Relaxed structures: Fm-3m RbF(100) on Immm RbO(011)

9 cells of RbF(100) on 7 of RbO(011), with [011] along [5-11]; the film is strained by −0.6% and −4.5% in the plane and +1.3% along its normal. The learned potential PET-MAD placed the film on the substrate, for up to three pairs of terminations. DFT then relaxed up to 6 Å on each side of the interface, with the rest of the substrate held and the rest of the film rigid, and the same atoms of each slab alone.

The interface (63 F, 56 O and 119 Rb atoms), relaxed in r2SCAN+rVV10:
238
Lattice="-10.3501 4.6033 0 -8.2801 -9.2067 0 0 0 50.4" pbc="T T F"
Rb -8.293 -7.579 7.354
Rb -14.503 -2.975 7.354
Rb -10.363 -2.975 7.354
Rb -6.223 -2.975 7.354
Rb -12.433 1.628 7.354
Rb -8.293 1.628 7.354
Rb -4.153 1.628 7.354
O -16.576 -4.752 7.909
O -12.436 -4.752 7.909
O -8.296 -4.752 7.909
O -14.506 -0.148 7.909
O -10.366 -0.148 7.909
O -6.226 -0.148 7.909
O -2.086 -0.148 7.909
O -16.578 -3.763 9.057
O -12.438 -3.763 9.057
O -8.298 -3.763 9.057
O -4.157 -3.763 9.057
O -10.368 0.84 9.057
O -6.228 0.84 9.057
O -2.087 0.84 9.057
Rb -14.502 -5.559 9.599
Rb -10.362 -5.559 9.599
Rb -6.222 -5.559 9.599
Rb -12.432 -0.956 9.599
Rb -8.292 -0.956 9.599
Rb -4.152 -0.956 9.599
Rb -10.362 3.648 9.599
Rb -16.56 -3.698 11.921
Rb -12.42 -3.698 11.921
Rb -8.28 -3.698 11.921
Rb -4.14 -3.698 11.921
Rb -10.35 0.906 11.921
Rb -6.21 0.906 11.921
Rb -2.07 0.906 11.921
O -14.49 -5.503 12.457
O -10.35 -5.503 12.457
O -6.21 -5.503 12.457
O -12.42 -0.9 12.457
O -8.28 -0.9 12.457
O -4.14 -0.9 12.457
O -10.35 3.704 12.457
O -8.28 -9.127 13.614
O -14.49 -4.523 13.614
O -10.35 -4.523 13.614
O -6.21 -4.524 13.614
O -12.42 0.08 13.614
O -8.28 0.08 13.614
O -4.14 0.08 13.614
Rb -12.42 -6.329 14.15
Rb -8.28 -6.329 14.15
Rb -14.49 -1.725 14.15
Rb -10.35 -1.725 14.15
Rb -6.21 -1.725 14.15
Rb -2.07 -1.725 14.15
Rb -8.28 2.878 14.15
Rb -8.28 -9.058 16.462
Rb -14.49 -4.454 16.462
Rb -10.35 -4.454 16.462
Rb -6.21 -4.454 16.462
Rb -12.42 0.149 16.462
Rb -8.28 0.149 16.462
Rb -4.14 0.149 16.462
O -12.42 -6.26 16.998
O -8.28 -6.26 16.998
O -14.49 -1.656 16.998
O -10.35 -1.656 16.998
O -6.21 -1.656 16.998
O -2.07 -1.656 16.998
O -8.28 2.947 16.998
O -16.56 -5.28 18.154
O -12.42 -5.28 18.154
O -8.28 -5.28 18.154
O -14.49 -0.677 18.154
O -10.35 -0.677 18.154
O -6.21 -0.677 18.154
O -2.07 -0.677 18.154
Rb -10.35 -7.08 18.696
Rb -16.555 -2.481 18.697
Rb -12.419 -2.481 18.691
Rb -8.276 -2.473 18.699
Rb -4.137 -2.484 18.697
Rb -10.35 2.131 18.699
Rb -6.206 2.118 18.698
Rb -16.511 -5.225 21.019
Rb -12.4 -5.206 21.02
Rb -8.247 -5.215 21.002
Rb -14.458 -0.619 21.025
Rb -10.334 -0.599 21.005
Rb -6.156 -0.623 21.037
Rb -2.062 -0.594 21.025
O -10.327 -6.993 21.579
O -16.53 -2.445 21.575
O -12.39 -2.414 21.551
O -8.259 -2.413 21.571
O -4.092 -2.433 21.559
O -10.328 2.214 21.579
O -6.159 2.158 21.577
O -14.474 -6.072 22.724
O -6.188 -6.068 22.719
O -10.3 -5.978 22.695
O -4.124 -1.464 22.717
O -12.395 -1.414 22.679
O -8.241 -1.438 22.718
O -10.296 3.204 22.715
Rb -8.278 -7.823 23.208
Rb -6.21 -3.301 23.185
Rb -14.478 -3.247 23.228
Rb -10.344 -3.17 23.225
Rb -8.276 1.326 23.185
Rb -12.386 1.446 23.256
Rb -4.1 1.447 23.277
Rb -9.63 3.507 25.735
Rb -9.405 -5.293 25.829
Rb -7.79 -1.501 25.778
Rb -5.975 -6.552 25.893
F -15.374 -4.479 25.947
F -6.883 -4.026 25.921
F -8.463 -7.786 26.024
F -10.267 -2.731 26.038
Rb -11.221 -0.214 26.031
F -8.732 0.999 25.971
Rb -6.217 2.153 25.989
F -12.116 2.364 26.042
F -11.925 -6.296 26.073
Rb -4.336 -3.022 26.081
F -13.786 -1.055 26.137
F -5.27 -0.418 26.078
Rb -12.799 -3.656 26.163
Rb -2.678 0.332 26.156
F -9.386 -5.204 28.749
F -9.621 3.521 28.748
Rb -8.448 -7.739 28.818
Rb -15.414 -4.606 28.792
Rb -6.888 -4.111 28.767
F -4.339 -3.082 28.825
Rb -10.269 -2.647 28.837
F -16.309 -2.049 28.8
F -7.79 -1.564 28.775
Rb -5.292 -0.52 28.844
F -11.218 -0.103 28.814
Rb -8.701 0.981 28.785
F -6.188 2.057 28.809
Rb -12.113 2.461 28.846
Rb -11.908 -6.216 28.854
F -12.837 -3.642 28.858
Rb -13.78 -1.062 28.871
F -2.709 0.417 28.862
F -8.471 -7.721 31.641
F -11.922 -6.187 31.641
Rb -9.391 -5.164 31.641
F -15.372 -4.652 31.641
F -6.861 -4.141 31.641
Rb -12.842 -3.629 31.641
Rb -4.331 -3.118 31.641
F -10.312 -2.607 31.641
Rb -16.291 -2.095 31.641
Rb -7.781 -1.584 31.641
F -13.762 -1.072 31.641
F -5.251 -0.561 31.641
Rb -11.232 -0.049 31.641
Rb -2.721 0.462 31.641
F -8.701 0.974 31.641
Rb -6.171 1.997 31.641
F -12.152 2.508 31.641
Rb -9.621 3.531 31.641
Rb -8.471 -7.721 34.471
Rb -11.922 -6.187 34.471
F -9.391 -5.164 34.471
Rb -15.372 -4.652 34.471
Rb -6.861 -4.141 34.471
F -12.842 -3.629 34.471
F -4.331 -3.118 34.471
Rb -10.312 -2.607 34.471
F -16.291 -2.095 34.471
F -7.781 -1.584 34.471
Rb -13.762 -1.072 34.471
Rb -5.251 -0.561 34.471
F -11.232 -0.049 34.471
F -2.721 0.462 34.471
Rb -8.701 0.974 34.471
F -6.171 1.997 34.471
Rb -12.152 2.508 34.471
F -9.621 3.531 34.471
F -8.471 -7.721 37.301
F -11.922 -6.187 37.301
Rb -9.391 -5.164 37.301
F -15.372 -4.652 37.301
F -6.861 -4.141 37.301
Rb -12.842 -3.629 37.301
Rb -4.331 -3.118 37.301
F -10.312 -2.607 37.301
Rb -16.291 -2.095 37.301
Rb -7.781 -1.584 37.301
F -13.762 -1.072 37.301
F -5.251 -0.561 37.301
Rb -11.232 -0.049 37.301
Rb -2.721 0.462 37.301
F -8.701 0.974 37.301
Rb -6.171 1.997 37.301
F -12.152 2.508 37.301
Rb -9.621 3.531 37.301
Rb -8.464 -7.714 40.127
Rb -11.914 -6.179 40.127
Rb -15.364 -4.645 40.127
Rb -6.854 -4.133 40.127
Rb -10.304 -2.599 40.127
Rb -13.754 -1.064 40.127
Rb -5.244 -0.553 40.127
Rb -8.694 0.982 40.127
Rb -12.144 2.516 40.127
F -9.387 -5.157 40.161
F -12.837 -3.623 40.161
F -4.327 -3.111 40.161
F -16.287 -2.088 40.161
F -7.777 -1.577 40.161
F -11.227 -0.042 40.161
F -2.717 0.469 40.161
F -6.167 2.003 40.161
F -9.617 3.538 40.161
F -8.474 -7.721 42.905
F -11.924 -6.187 42.905
F -15.374 -4.652 42.905
F -6.864 -4.141 42.905
F -10.314 -2.606 42.905
F -13.764 -1.072 42.905
F -5.254 -0.561 42.905
F -8.704 0.974 42.905
F -12.154 2.508 42.905
Rb -9.393 -5.163 42.97
Rb -12.843 -3.628 42.97
Rb -4.333 -3.117 42.97
Rb -16.293 -2.094 42.97
Rb -7.783 -1.583 42.97
Rb -11.233 -0.048 42.97
Rb -2.723 0.463 42.97
Rb -6.173 1.998 42.97
Rb -9.623 3.532 42.97

The strained slab of Fm-3m RbF(100) alone (63 F and 63 Rb atoms), relaxed in r2SCAN+rVV10:
126
Lattice="-10.3501 4.6033 0 -8.2801 -9.2067 0 0 0 30.24" pbc="T T F"
Rb -9.381 -5.171 6.621
Rb -12.831 -3.636 6.621
Rb -4.321 -3.125 6.621
Rb -16.281 -2.102 6.621
Rb -7.771 -1.591 6.621
Rb -11.221 -0.056 6.621
Rb -2.711 0.455 6.621
Rb -6.161 1.99 6.621
Rb -9.611 3.524 6.621
F -8.462 -7.729 6.685
F -11.912 -6.195 6.685
F -15.362 -4.66 6.685
F -6.852 -4.149 6.685
F -10.302 -2.614 6.685
F -13.752 -1.08 6.685
F -5.242 -0.568 6.685
F -8.692 0.966 6.685
F -12.142 2.501 6.685
F -9.381 -5.171 9.435
F -12.831 -3.636 9.435
F -4.321 -3.125 9.435
F -16.281 -2.102 9.435
F -7.771 -1.59 9.435
F -11.221 -0.056 9.435
F -2.711 0.456 9.435
F -6.161 1.99 9.435
F -9.611 3.525 9.435
Rb -8.46 -7.728 9.467
Rb -11.91 -6.194 9.467
Rb -15.36 -4.659 9.467
Rb -6.85 -4.148 9.467
Rb -10.3 -2.614 9.467
Rb -13.75 -1.079 9.467
Rb -5.24 -0.568 9.467
Rb -8.69 0.967 9.467
Rb -12.14 2.501 9.467
F -8.459 -7.729 12.291
F -11.909 -6.195 12.291
Rb -9.379 -5.172 12.291
F -15.359 -4.66 12.291
F -6.849 -4.149 12.291
Rb -12.829 -3.637 12.291
Rb -4.319 -3.126 12.291
F -10.299 -2.614 12.291
Rb -16.279 -2.103 12.291
Rb -7.769 -1.591 12.291
F -13.749 -1.08 12.291
F -5.239 -0.568 12.291
Rb -11.219 -0.057 12.291
Rb -2.709 0.455 12.291
F -8.689 0.966 12.291
Rb -6.159 1.989 12.291
F -12.139 2.501 12.291
Rb -9.609 3.524 12.291
Rb -8.459 -7.729 15.121
Rb -11.909 -6.195 15.121
F -9.379 -5.172 15.121
Rb -15.359 -4.66 15.121
Rb -6.849 -4.149 15.121
F -12.829 -3.637 15.121
F -4.319 -3.126 15.121
Rb -10.299 -2.614 15.121
F -16.279 -2.103 15.121
F -7.769 -1.591 15.121
Rb -13.749 -1.08 15.121
Rb -5.239 -0.568 15.121
F -11.219 -0.057 15.121
F -2.709 0.455 15.121
Rb -8.689 0.966 15.121
F -6.159 1.989 15.121
Rb -12.139 2.501 15.121
F -9.609 3.524 15.121
F -8.459 -7.729 17.95
F -11.909 -6.195 17.95
Rb -9.379 -5.172 17.95
F -15.359 -4.66 17.95
F -6.849 -4.149 17.95
Rb -12.829 -3.637 17.95
Rb -4.319 -3.126 17.95
F -10.299 -2.614 17.95
Rb -16.279 -2.103 17.95
Rb -7.769 -1.591 17.95
F -13.749 -1.08 17.95
F -5.239 -0.568 17.95
Rb -11.219 -0.057 17.95
Rb -2.709 0.455 17.95
F -8.689 0.966 17.95
Rb -6.159 1.989 17.95
F -12.139 2.501 17.95
Rb -9.609 3.524 17.95
Rb -8.452 -7.721 20.776
Rb -11.902 -6.187 20.776
F -9.375 -5.165 20.81
Rb -15.352 -4.652 20.776
Rb -6.842 -4.141 20.776
F -12.825 -3.63 20.81
F -4.315 -3.119 20.81
Rb -10.292 -2.607 20.776
F -16.275 -2.096 20.81
F -7.765 -1.585 20.81
Rb -13.742 -1.072 20.776
Rb -5.232 -0.561 20.776
F -11.215 -0.05 20.81
F -2.705 0.461 20.81
Rb -8.682 0.974 20.776
F -6.155 1.996 20.81
Rb -12.132 2.508 20.776
F -9.605 3.53 20.81
F -8.462 -7.729 23.555
F -11.912 -6.195 23.555
Rb -9.381 -5.171 23.619
F -15.362 -4.66 23.555
F -6.852 -4.149 23.555
Rb -12.831 -3.636 23.619
Rb -4.321 -3.125 23.619
F -10.302 -2.614 23.555
Rb -16.281 -2.102 23.619
Rb -7.771 -1.59 23.619
F -13.752 -1.08 23.555
F -5.242 -0.568 23.555
Rb -11.221 -0.056 23.619
Rb -2.711 0.456 23.619
F -8.692 0.966 23.555
Rb -6.161 1.99 23.619
F -12.142 2.501 23.555
Rb -9.611 3.525 23.619
